Relaxed crystal structures

Y2Cu3As4 (I4/mmm), relaxed in r2SCAN+rVV10:
{"group": "I4/mmm", "cell": {"a": 4.441, "c": 17.099}, "sites": [["Y", "4e", 0, 0, 0.3805], ["Cu", "2a", 0, 0, 0], ["Cu", "4d", 0, 0.5, 0.25], ["As", "4c", 0, 0.5, 0], ["As", "4e", 0, 0, 0.1799]]}

Y2Cu3As4 (P4mm), relaxed in r2SCAN+rVV10:
{"group": "P4mm", "cell": {"a": 4.036, "c": 9.827}, "sites": [["As", "2c", 0.5, 0, 0], ["Cu", "1a", 0, 0, 0.1396], ["Y", "1b", 0.5, 0.5, 0.2496], ["As", "1a", 0, 0, 0.3721], ["Cu", "2c", 0.5, 0, 0.5138], ["As", "1b", 0.5, 0.5, 0.6678], ["Y", "1a", 0, 0, 0.7667]]}

Y2Cu3As4 (P4/nmm), relaxed in r2SCAN+rVV10:
{"group": "P4/nmm", "origin": 2, "cell": {"a": 3.869, "c": 42.545}, "sites": [["Cu", "2c", 0.25, 0.25, 0.0004], ["Cu", "4f", 0.75, 0.25, 0.0368], ["As", "2c", 0.25, 0.25, 0.0726], ["Y", "2c", 0.75, 0.75, 0.0975], ["As", "4f", 0.75, 0.25, 0.1519], ["Y", "2c", 0.25, 0.25, 0.2068], ["As", "2c", 0.75, 0.75, 0.2313], ["Cu", "4f", 0.75, 0.25, 0.2679], ["As", "2c", 0.25, 0.25, 0.3044], ["Y", "2c", 0.75, 0.75, 0.3291], ["As", "4f", 0.75, 0.25, 0.3839], ["Y", "2c", 0.25, 0.25, 0.4388], ["As", "2c", 0.75, 0.75, 0.4635], ["Cu", "2b", 0.75, 0.25, 0.5]]}

Y2Cu3As4 (P4/nmm), relaxed in r2SCAN+rVV10:
{"group": "P4/nmm", "origin": 2, "cell": {"a": 3.86, "c": 21.515}, "sites": [["As", "2a", 0.75, 0.25, 0], ["Y", "2c", 0.25, 0.25, 0.1075], ["As", "2c", 0.75, 0.75, 0.1568], ["Cu", "4f", 0.75, 0.25, 0.2288], ["As", "2c", 0.25, 0.25, 0.2989], ["Y", "2c", 0.75, 0.75, 0.3639], ["As", "2c", 0.25, 0.25, 0.4305], ["Cu", "2b", 0.75, 0.25, 0.5]]}

Y2Cu3As4 (R-3m), relaxed in r2SCAN+rVV10:
{"group": "R-3m", "cell": {"a": 4.102, "c": 36.509}, "sites": [["Cu", "3a", 0, 0, 0], ["Cu", "6c", 0, 0, 0.359], ["As", "6c", 0, 0, 0.2882], ["Y", "6c", 0, 0, 0.0915], ["As", "6c", 0, 0, 0.4685]]}

Y2Cu3As4 (P21/m), relaxed in r2SCAN+rVV10:
{"group": "P2_1/m", "cell": {"a": 8.07, "b": 4.042, "c": 9.776, "beta": 89.84}, "sites": [["As", "2e", 0.3937, 0.25, 0.0043], ["As", "2e", 0.8526, 0.25, -0.0083], ["Y", "2e", 0.1369, 0.25, 0.2398], ["Y", "2e", 0.6231, 0.25, 0.2422], ["As", "2e", 0.1222, 0.25, 0.6388], ["As", "2e", 0.6198, 0.25, 0.6591], ["Cu", "2e", 0.3814, 0.25, 0.4988], ["Cu", "2e", 0.8607, 0.25, 0.5023], ["Cu", "2e", 0.1206, 0.25, 0.8752]]}

Y2Cu3As4 (P4/nmm), relaxed in r2SCAN+rVV10:
{"group": "P4/nmm", "origin": 2, "cell": {"a": 3.87, "c": 85.031}, "sites": [["Cu", "2a", 0.75, 0.25, 0], ["Cu", "2c", 0.25, 0.25, 0.0181], ["Cu", "2c", 0.75, 0.75, 0.0178], ["Cu", "4f", 0.75, 0.25, 0.0364], ["As", "2c", 0.25, 0.25, 0.0541], ["Y", "2c", 0.75, 0.75, 0.0668], ["As", "4f", 0.75, 0.25, 0.0938], ["Y", "2c", 0.25, 0.25, 0.1211], ["As", "2c", 0.75, 0.75, 0.1334], ["Cu", "4f", 0.75, 0.25, 0.1517], ["As", "2c", 0.25, 0.25, 0.17], ["Y", "2c", 0.75, 0.75, 0.1823], ["As", "4f", 0.75, 0.25, 0.2097], ["Y", "2c", 0.25, 0.25, 0.2372], ["As", "2c", 0.75, 0.75, 0.2495], ["Cu", "4f", 0.75, 0.25, 0.2678], ["As", "2c", 0.25, 0.25, 0.2861], ["Y", "2c", 0.75, 0.75, 0.2984], ["As", "4f", 0.75, 0.25, 0.3258], ["Y", "2c", 0.25, 0.25, 0.3533], ["As", "2c", 0.75, 0.75, 0.3656], ["Cu", "4f", 0.75, 0.25, 0.3839], ["As", "2c", 0.25, 0.25, 0.4022], ["Y", "2c", 0.75, 0.75, 0.4145], ["As", "4f", 0.75, 0.25, 0.4419], ["Y", "2c", 0.25, 0.25, 0.4694], ["As", "2c", 0.75, 0.75, 0.4817], ["Cu", "2b", 0.75, 0.25, 0.5]]}

Y2Cu3As4 (Cmcm), relaxed in r2SCAN+rVV10:
{"group": "Cmcm", "cell": {"a": 3.895, "b": 42.162, "c": 3.881}, "sites": [["Cu", "4c", 0, 0.9812, 0.25], ["Cu", "4c", 0, 0.5192, 0.25], ["As", "4c", 0, 0.0543, 0.25], ["Y", "4c", 0, 0.4203, 0.25], ["As", "4c", 0, 0.8663, 0.25], ["As", "4c", 0, 0.6337, 0.25], ["Y", "4c", 0, 0.1887, 0.25], ["As", "4c", 0, 0.2867, 0.25], ["Cu", "4c", 0, 0.7501, 0.25]]}

Y2Cu3As4 (I4/mmm), relaxed in r2SCAN+rVV10:
{"group": "I4/mmm", "cell": {"a": 3.88, "c": 84.645}, "sites": [["Cu", "2a", 0, 0, 0], ["Cu", "2b", 0, 0, 0.5], ["Cu", "8g", 0, 0.5, 0.0183], ["As", "4e", 0, 0, 0.0359], ["Y", "4e", 0, 0, 0.4512], ["As", "8g", 0, 0.5, 0.0756], ["Y", "4e", 0, 0, 0.1031], ["As", "4e", 0, 0, 0.3847], ["Cu", "8g", 0, 0.5, 0.1336], ["As", "4e", 0, 0, 0.1519], ["Y", "4e", 0, 0, 0.3357], ["As", "8g", 0, 0.5, 0.1918], ["Y", "4e", 0, 0, 0.2193], ["As", "4e", 0, 0, 0.2683], ["Cu", "4d", 0, 0.5, 0.25]]}

Y2Cu3As4 (P4/nmm), relaxed in r2SCAN+rVV10:
{"group": "P4/nmm", "origin": 2, "cell": {"a": 3.917, "c": 42.049}, "sites": [["Y", "2c", 0.25, 0.25, 0.0287], ["As", "2c", 0.75, 0.75, 0.0422], ["Cu", "4f", 0.75, 0.25, 0.0831], ["As", "2c", 0.25, 0.25, 0.116], ["Cu", "4f", 0.75, 0.25, 0.1514], ["As", "2c", 0.75, 0.75, 0.187], ["Y", "2c", 0.25, 0.25, 0.2128], ["As", "4f", 0.75, 0.25, 0.2675], ["Y", "2c", 0.75, 0.75, 0.3228], ["As", "2c", 0.25, 0.25, 0.3472], ["Cu", "4f", 0.75, 0.25, 0.3837], ["As", "2c", 0.75, 0.75, 0.4202], ["Y", "2c", 0.25, 0.25, 0.4448], ["As", "2b", 0.75, 0.25, 0.5]]}

Y2Cu4As5 (I4/mmm), no spin, relaxed in r2SCAN+rVV10:
{"group": "I4/mmm", "cell": {"a": 3.917, "c": 25.174}, "sites": [["As", "2a", 0, 0, 0], ["Cu", "8g", 0, 0.5, 0.0567], ["As", "4e", 0, 0, 0.3835], ["Y", "4e", 0, 0, 0.1587], ["As", "4d", 0, 0.5, 0.25]]}
